Relaxed crystal structures

SnO2 (P42/mnm), relaxed in r2SCAN+U:
{"group": "P4_2/mnm", "cell": {"a": 4.76, "c": 3.201}, "sites": [["Sn", "2a", 0, 0, 0], ["O", "4f", 0.3059, 0.3059, 0]]}

ZnGa2O4 (Fd-3m), relaxed in r2SCAN+U:
{"group": "Fd-3m", "origin": 2, "cell": {"a": 8.328}, "sites": [["Zn", "8a", 0.125, 0.125, 0.125], ["Ga", "16d", 0.5, 0.5, 0.5], ["O", "32e", 0.2616, 0.2616, 0.2616]]}

LiTaO2 (P63/mmc), relaxed in r2SCAN+U:
{"group": "P6_3/mmc", "cell": {"a": 2.891, "c": 10.48}, "sites": [["Li", "2a", 0, 0, 0], ["Ta", "2c", "1/3", "2/3", 0.25], ["O", "4f", "1/3", "2/3", 0.6227]]}

Sc2In4O9 (P-3c1), relaxed in r2SCAN+U:
{"group": "P-3c1", "cell": {"a": 5.441, "c": 14.524}, "sites": [["Sc", "4c", 0, 0, 0.1448], ["In", "4d", "1/3", "2/3", 0.0233], ["In", "4d", "1/3", "2/3", 0.3096], ["O", "6f", 0.2903, 0, 0.25], ["O", "12g", 0.0359, 0.3604, 0.9161]]}
